Relaxed structures from a DFT study of these cases:
- GeCl4 adsorbed on bare Si(100), with buckled dimers (p(2×2))
- the reaction GeCl4 → GeCl3* + Cl* on bare Si(100), with buckled dimers (p(2×2))

They can include metastable forms and reference structures, such as a clean host or a free molecule. Learned potentials proposed many of the starting structures, and made any amorphous part.

A slab (Cl4GeH16Si56), relaxed in r2SCAN+rVV10 with the first 32 atoms held:
77
Lattice="10.8715 0 0 0 10.8715 0 0 0 27.5" pbc="T T F"
H 0.814 0.798 6.007
H 6.227 0.815 6
H 1.92 1.904 6.007
H 7.338 1.927 6
H 3.515 3.532 6.007
H 8.969 3.509 6
H 4.622 4.638 6.007
H 10.08 4.62 6
H 6.25 6.233 6.007
H 0.791 6.251 6
H 7.356 7.339 6.007
H 1.903 7.362 6
H 3.533 8.945 6
H 8.951 8.968 6.007
H 4.644 10.056 6
H 10.057 10.074 6.007
Si 0 0 6.928
Si 5.436 0 6.928
Si 2.718 2.718 6.928
Si 8.154 2.718 6.928
Si 0 5.436 6.928
Si 5.436 5.436 6.928
Si 2.718 8.154 6.928
Si 8.154 8.154 6.928
Si 4.077 1.359 8.287
Si 9.513 1.359 8.287
Si 1.359 4.077 8.287
Si 6.795 4.077 8.287
Si 4.077 6.795 8.287
Si 9.513 6.795 8.287
Si 1.359 9.513 8.287
Si 6.795 9.513 8.287
Si 8.144 0.012 9.644
Si 5.485 2.67 9.641
Si 10.825 2.764 9.645
Si 2.71 5.444 9.645
Si 8.163 5.427 9.644
Si 0.047 8.107 9.641
Si 5.388 8.201 9.643
Si 2.727 10.861 9.644
Si 1.336 1.378 10.901
Si 4.104 4.052 10.898
Si 6.772 6.818 10.901
Si 9.537 9.493 10.898
Si 6.818 1.339 11.102
Si 9.489 4.1 11.102
Si 1.38 6.772 11.098
Si 4.054 9.537 11.101
Si 2.721 2.713 12.22
Si 5.441 5.432 12.226
Si 8.156 8.158 12.22
Si 0.002 10.868 12.231
Si 5.434 0.005 12.508
Si 8.151 2.722 12.513
Si 10.87 5.437 12.507
Si 2.717 8.151 12.506
Si 1.365 3.923 13.741
Si 4.231 6.792 13.749
Si 9.665 1.365 13.761
Si 4.087 1.52 13.764
Si 6.639 4.075 13.774
Si 9.508 6.95 13.752
Si 6.789 9.36 13.754
Si 1.21 9.505 13.765
Si 2.032 0.692 14.482
Si 3.409 4.742 14.507
Si 7.452 6.139 14.491
Si 8.845 10.178 14.484
Si 0.469 2.264 15.201
Si 4.99 3.165 15.247
Si 5.876 7.709 15.214
Si 10.411 8.605 15.211
Cl 2.109 6.255 16.882
Cl 9.657 5.168 17.081
Ge 0.533 5.635 18.188
Cl 1.175 3.925 19.243
Cl 0.12 7.218 19.519

A slab (Cl4GeH16Si56), relaxed in r2SCAN+rVV10 with the first 32 atoms held:
77
Lattice="10.8715 0 0 0 10.8715 0 0 0 27.5" pbc="T T F"
H 0.814 0.798 6.007
H 6.227 0.815 6
H 1.92 1.904 6.007
H 7.338 1.927 6
H 3.515 3.532 6.007
H 8.969 3.509 6
H 4.622 4.638 6.007
H 10.08 4.62 6
H 6.25 6.233 6.007
H 0.791 6.251 6
H 7.356 7.339 6.007
H 1.903 7.362 6
H 3.533 8.945 6
H 8.951 8.968 6.007
H 4.644 10.056 6
H 10.057 10.074 6.007
Si 0 0 6.928
Si 5.436 0 6.928
Si 2.718 2.718 6.928
Si 8.154 2.718 6.928
Si 0 5.436 6.928
Si 5.436 5.436 6.928
Si 2.718 8.154 6.928
Si 8.154 8.154 6.928
Si 4.077 1.359 8.287
Si 9.513 1.359 8.287
Si 1.359 4.077 8.287
Si 6.795 4.077 8.287
Si 4.077 6.795 8.287
Si 9.513 6.795 8.287
Si 1.359 9.513 8.287
Si 6.795 9.513 8.287
Si 5.471 2.682 9.636
Si 10.844 2.748 9.643
Si 8.159 5.419 9.647
Si 2.69 5.454 9.634
Si 0.037 8.132 9.647
Si 5.394 8.194 9.635
Si 2.73 10.856 9.648
Si 8.16 0.007 9.654
Si 1.337 1.356 10.928
Si 4.081 4.073 10.889
Si 6.773 6.82 10.905
Si 9.547 9.503 10.956
Si 6.812 1.343 11.071
Si 9.509 4.083 11.079
Si 1.364 6.784 11.082
Si 4.063 9.523 11.09
Si 2.741 2.702 12.217
Si 5.394 5.45 12.219
Si 8.157 8.138 12.228
Si 0.009 0.034 12.327
Si 8.15 2.718 12.471
Si 10.837 5.469 12.48
Si 2.72 8.137 12.488
Si 5.486 10.831 12.471
Si 6.69 4.157 13.644
Si 4.107 1.44 13.7
Si 1.411 4.022 13.682
Si 6.857 9.356 13.724
Si 9.519 1.295 13.799
Si 4.249 6.864 13.788
Si 9.43 6.899 13.76
Si 1.222 9.428 13.807
Si 3.419 4.843 14.538
Si 2.152 0.515 14.563
Si 7.519 6.015 14.84
Si 0.511 2.216 14.902
Si 8.677 10.256 14.927
Si 5.043 3.176 15.038
Si 5.893 7.772 15.215
Si 10.383 8.553 15.168
Ge 7.042 2.698 16.645
Cl 7.952 5.248 16.817
Cl 0.216 2.657 16.903
Cl 7.978 10.679 16.876
Cl 6.207 2.699 18.66

A slab (Cl4GeH16Si56), relaxed in r2SCAN+rVV10 with the first 32 atoms held:
77
Lattice="10.8715 0 0 0 10.8715 0 0 0 27.5" pbc="T T F"
H 0.814 0.798 6.007
H 6.227 0.815 6
H 1.92 1.904 6.007
H 7.338 1.927 6
H 3.515 3.532 6.007
H 8.969 3.509 6
H 4.622 4.638 6.007
H 10.08 4.62 6
H 6.25 6.233 6.007
H 0.791 6.251 6
H 7.356 7.339 6.007
H 1.903 7.362 6
H 3.533 8.945 6
H 8.951 8.968 6.007
H 4.644 10.056 6
H 10.057 10.074 6.007
Si 0 0 6.928
Si 5.436 0 6.928
Si 2.718 2.718 6.928
Si 8.154 2.718 6.928
Si 0 5.436 6.928
Si 5.436 5.436 6.928
Si 2.718 8.154 6.928
Si 8.154 8.154 6.928
Si 4.077 1.359 8.287
Si 9.513 1.359 8.287
Si 1.359 4.077 8.287
Si 6.795 4.077 8.287
Si 4.077 6.795 8.287
Si 9.513 6.795 8.287
Si 1.359 9.513 8.287
Si 6.795 9.513 8.287
Si 8.144 0.01 9.645
Si 5.482 2.672 9.642
Si 10.825 2.765 9.643
Si 2.708 5.446 9.645
Si 8.163 5.425 9.645
Si 0.048 8.106 9.64
Si 5.39 8.2 9.643
Si 2.729 10.862 9.644
Si 1.338 1.382 10.9
Si 4.1 4.054 10.901
Si 6.772 6.816 10.901
Si 9.538 9.488 10.898
Si 6.815 1.339 11.1
Si 9.491 4.1 11.101
Si 1.38 6.774 11.1
Si 4.054 9.534 11.101
Si 0.001 0.002 12.221
Si 2.717 2.72 12.228
Si 5.434 5.436 12.228
Si 8.153 8.153 12.221
Si 5.435 0.002 12.507
Si 8.152 2.719 12.508
Si 10.869 5.441 12.509
Si 2.713 8.157 12.509
Si 9.666 1.351 13.743
Si 6.804 9.361 13.742
Si 4.073 1.508 13.761
Si 1.354 3.928 13.761
Si 6.646 4.081 13.762
Si 4.225 6.799 13.761
Si 9.513 6.954 13.763
Si 1.2 9.512 13.763
Si 2.008 0.701 14.49
Si 3.413 4.74 14.498
Si 7.456 6.143 14.492
Si 8.829 10.197 14.561
Si 0.434 2.272 15.211
Si 4.987 3.166 15.211
Si 5.884 7.719 15.205
Si 10.435 8.591 15.238
Cl 7.792 0.36 16.977
Cl 8.358 8.198 18.559
Ge 8.765 10.262 18.637
Cl 10.829 10.669 18.554
Cl 7.938 0.222 20.394

A slab (Cl4GeH16Si56), relaxed in r2SCAN+rVV10 with the first 32 atoms held:
77
Lattice="10.8715 0 0 0 10.8715 0 0 0 27.5" pbc="T T F"
H 0.814 0.798 6.007
H 6.227 0.815 6
H 1.92 1.904 6.007
H 7.338 1.927 6
H 3.515 3.532 6.007
H 8.969 3.509 6
H 4.622 4.638 6.007
H 10.08 4.62 6
H 6.25 6.233 6.007
H 0.791 6.251 6
H 7.356 7.339 6.007
H 1.903 7.362 6
H 3.533 8.945 6
H 8.951 8.968 6.007
H 4.644 10.056 6
H 10.057 10.074 6.007
Si 0 0 6.928
Si 5.436 0 6.928
Si 2.718 2.718 6.928
Si 8.154 2.718 6.928
Si 0 5.436 6.928
Si 5.436 5.436 6.928
Si 2.718 8.154 6.928
Si 8.154 8.154 6.928
Si 4.077 1.359 8.287
Si 9.513 1.359 8.287
Si 1.359 4.077 8.287
Si 6.795 4.077 8.287
Si 4.077 6.795 8.287
Si 9.513 6.795 8.287
Si 1.359 9.513 8.287
Si 6.795 9.513 8.287
Si 8.139 0.014 9.637
Si 5.467 2.69 9.638
Si 10.848 2.748 9.631
Si 2.701 5.461 9.648
Si 0.04 8.124 9.648
Si 2.743 10.847 9.642
Si 8.146 5.428 9.652
Si 5.4 8.177 9.651
Si 1.341 1.354 10.908
Si 4.082 4.067 10.911
Si 9.503 9.494 10.915
Si 6.754 6.793 10.96
Si 6.791 1.335 11.07
Si 9.529 4.108 11.051
Si 1.386 6.803 11.106
Si 4.077 9.52 11.092
Si 2.752 2.675 12.208
Si 8.161 8.134 12.242
Si 0.07 10.783 12.231
Si 5.397 5.389 12.315
Si 8.184 2.717 12.399
Si 10.846 5.475 12.48
Si 2.705 8.204 12.522
Si 5.455 10.854 12.499
Si 3.942 1.339 13.728
Si 9.633 1.292 13.676
Si 1.439 4.022 13.659
Si 6.815 4.135 13.738
Si 6.857 9.373 13.736
Si 4.254 6.925 13.825
Si 9.498 6.962 13.759
Si 1.285 9.605 13.839
Si 3.403 4.913 14.506
Si 0.775 2.05 14.796
Si 4.981 3.15 14.83
Si 8.821 10.163 14.783
Si 7.654 6.021 14.907
Si 2.376 0.348 15.228
Si 5.964 7.742 15.215
Si 10.521 8.548 15.225
Ge 8.576 2.337 15.775
Cl 8.196 0.138 16.798
Cl 10.794 2.656 16.797
Cl 8.283 5.361 16.82
Cl 5.337 2.763 16.855

A slab (Cl4GeH16Si56), relaxed in r2SCAN+rVV10 with the first 32 atoms held:
77
Lattice="10.8715 0 0 0 10.8715 0 0 0 27.5" pbc="T T F"
H 0.814 0.798 6.007
H 6.227 0.815 6
H 1.92 1.904 6.007
H 7.338 1.927 6
H 3.515 3.532 6.007
H 8.969 3.509 6
H 4.622 4.638 6.007
H 10.08 4.62 6
H 6.25 6.233 6.007
H 0.791 6.251 6
H 7.356 7.339 6.007
H 1.903 7.362 6
H 3.533 8.945 6
H 8.951 8.968 6.007
H 4.644 10.056 6
H 10.057 10.074 6.007
Si 0 0 6.928
Si 5.436 0 6.928
Si 2.718 2.718 6.928
Si 8.154 2.718 6.928
Si 0 5.436 6.928
Si 5.436 5.436 6.928
Si 2.718 8.154 6.928
Si 8.154 8.154 6.928
Si 4.077 1.359 8.287
Si 9.513 1.359 8.287
Si 1.359 4.077 8.287
Si 6.795 4.077 8.287
Si 4.077 6.795 8.287
Si 9.513 6.795 8.287
Si 1.359 9.513 8.287
Si 6.795 9.513 8.287
Si 8.146 0.009 9.644
Si 5.483 2.671 9.642
Si 10.827 2.766 9.64
Si 2.709 5.445 9.646
Si 8.163 5.428 9.645
Si 0.047 8.107 9.644
Si 5.388 8.199 9.639
Si 2.726 10.863 9.645
Si 1.338 1.388 10.9
Si 4.101 4.053 10.902
Si 6.767 6.816 10.899
Si 9.536 9.49 10.904
Si 6.819 1.336 11.098
Si 9.498 4.103 11.096
Si 1.382 6.772 11.103
Si 4.052 9.529 11.096
Si 0 0.007 12.226
Si 2.717 2.722 12.231
Si 5.433 5.437 12.229
Si 8.147 8.154 12.225
Si 8.161 2.724 12.495
Si 0.006 5.435 12.514
Si 2.72 8.148 12.514
Si 5.431 10.865 12.496
Si 4.085 1.502 13.749
Si 6.653 4.071 13.748
Si 9.669 1.379 13.753
Si 1.368 3.928 13.773
Si 4.228 6.787 13.771
Si 9.507 6.942 13.756
Si 6.776 9.356 13.753
Si 1.214 9.52 13.755
Si 2.027 0.703 14.494
Si 3.424 4.732 14.546
Si 7.45 6.13 14.494
Si 8.827 10.199 14.461
Si 0.451 2.273 15.224
Si 5.027 3.129 15.213
Si 5.879 7.705 15.226
Si 10.389 8.638 15.165
Cl 3.176 4.995 17.505
Cl 10.712 5.815 17.507
Cl 2.304 8.324 17.529
Ge 1.738 6.409 18.228
Cl 1.74 6.388 20.342

A slab (Cl4GeH16Si56), relaxed in r2SCAN+rVV10 with the first 32 atoms held:
77
Lattice="10.8715 0 0 0 10.8715 0 0 0 27.5" pbc="T T F"
H 0.814 0.797 6.007
H 6.227 0.815 6
H 1.92 1.904 6.007
H 7.338 1.927 6
H 3.515 3.532 6.007
H 8.969 3.509 6
H 4.622 4.638 6.007
H 10.08 4.62 6
H 6.25 6.233 6.007
H 0.791 6.251 6
H 7.356 7.339 6.007
H 1.903 7.362 6
H 3.533 8.945 6
H 8.951 8.968 6.007
H 4.644 10.056 6
H 10.057 10.074 6.007
Si 0 0 6.928
Si 5.436 0 6.928
Si 2.718 2.718 6.928
Si 8.154 2.718 6.928
Si 0 5.436 6.928
Si 5.436 5.436 6.928
Si 2.718 8.154 6.928
Si 8.154 8.154 6.928
Si 4.077 1.359 8.287
Si 9.513 1.359 8.287
Si 1.359 4.077 8.287
Si 6.795 4.077 8.287
Si 4.077 6.795 8.287
Si 9.513 6.795 8.287
Si 1.359 9.513 8.287
Si 6.795 9.513 8.287
Si 8.141 0.009 9.643
Si 5.483 2.669 9.642
Si 10.825 2.767 9.642
Si 2.709 5.443 9.646
Si 8.166 5.427 9.643
Si 0.046 8.107 9.643
Si 5.39 8.201 9.643
Si 2.727 10.864 9.646
Si 1.335 1.386 10.901
Si 4.1 4.049 10.901
Si 6.778 6.819 10.899
Si 9.529 9.488 10.898
Si 6.815 1.335 11.101
Si 9.492 4.101 11.101
Si 1.381 6.772 11.1
Si 4.054 9.535 11.101
Si 10.863 0.001 12.215
Si 2.718 2.718 12.237
Si 5.443 5.435 12.214
Si 8.153 8.154 12.236
Si 5.432 0 12.512
Si 8.153 2.718 12.503
Si 0.003 5.437 12.512
Si 2.718 8.154 12.506
Si 4.231 6.783 13.739
Si 1.204 9.524 13.739
Si 9.663 1.363 13.754
Si 4.082 1.513 13.772
Si 1.355 3.924 13.772
Si 6.643 4.073 13.754
Si 9.524 6.95 13.77
Si 6.783 9.358 13.77
Si 2.017 0.704 14.494
Si 3.419 4.732 14.495
Si 7.464 6.128 14.486
Si 8.843 10.18 14.486
Si 0.437 2.272 15.23
Si 5 3.164 15.232
Si 5.879 7.684 15.21
Si 10.428 8.624 15.211
Cl 2.193 6.452 16.999
Cl 3.205 9.807 17.012
Ge 2.684 8.13 18.216
Cl 4.33 7.633 19.438
Cl 1.008 8.625 19.399

A slab (Cl4GeH16Si56), relaxed in r2SCAN+rVV10 with the first 32 atoms held:
77
Lattice="10.8715 0 0 0 10.8715 0 0 0 27.5" pbc="T T F"
H 0.814 0.798 6.007
H 6.227 0.815 6
H 1.92 1.904 6.007
H 7.338 1.927 6
H 3.515 3.532 6.007
H 8.969 3.509 6
H 4.622 4.638 6.007
H 10.08 4.62 6
H 6.25 6.233 6.007
H 0.791 6.251 6
H 7.356 7.339 6.007
H 1.903 7.362 6
H 3.533 8.945 6
H 8.951 8.968 6.007
H 4.644 10.056 6
H 10.057 10.074 6.007
Si 0 0 6.928
Si 5.436 0 6.928
Si 2.718 2.718 6.928
Si 8.154 2.718 6.928
Si 0 5.436 6.928
Si 5.436 5.436 6.928
Si 2.718 8.154 6.928
Si 8.154 8.154 6.928
Si 4.077 1.359 8.287
Si 9.513 1.359 8.287
Si 1.359 4.077 8.287
Si 6.795 4.077 8.287
Si 4.077 6.795 8.287
Si 9.513 6.795 8.287
Si 1.359 9.513 8.287
Si 6.795 9.513 8.287
Si 5.471 2.691 9.641
Si 10.832 2.756 9.634
Si 8.168 5.416 9.642
Si 2.694 5.473 9.644
Si 5.399 8.177 9.637
Si 2.728 10.855 9.642
Si 8.159 0.002 9.655
Si 0.031 8.124 9.652
Si 1.33 1.366 10.898
Si 4.085 4.089 10.895
Si 6.776 6.795 10.91
Si 9.545 9.498 10.961
Si 6.819 1.349 11.07
Si 9.512 4.098 11.086
Si 1.364 6.801 11.109
Si 4.053 9.497 11.076
Si 2.685 2.754 12.169
Si 5.433 5.429 12.246
Si 8.163 8.109 12.243
Si 0.04 -0.001 12.297
Si 5.44 10.848 12.427
Si 8.189 2.694 12.474
Si 0.002 5.445 12.506
Si 2.694 8.185 12.538
Si 3.982 1.422 13.579
Si 1.348 3.912 13.72
Si 6.761 4.13 13.701
Si 6.847 9.429 13.712
Si 9.693 1.396 13.784
Si 4.143 6.736 13.752
Si 9.49 6.915 13.777
Si 1.265 9.585 13.868
Si 8.914 10.196 14.492
Si 2.123 0.731 14.832
Si 4.954 3.133 14.825
Si 3.262 4.792 14.754
Si 7.686 5.913 14.926
Si 5.974 7.618 14.942
Si 10.426 8.593 15.186
Si 0.408 2.363 15.26
Cl 3.154 0.792 16.898
Cl 8.067 5.338 16.889
Cl 5.46 8.143 16.886
Cl 3.016 4.741 16.983
Ge 4.596 2.767 17.264
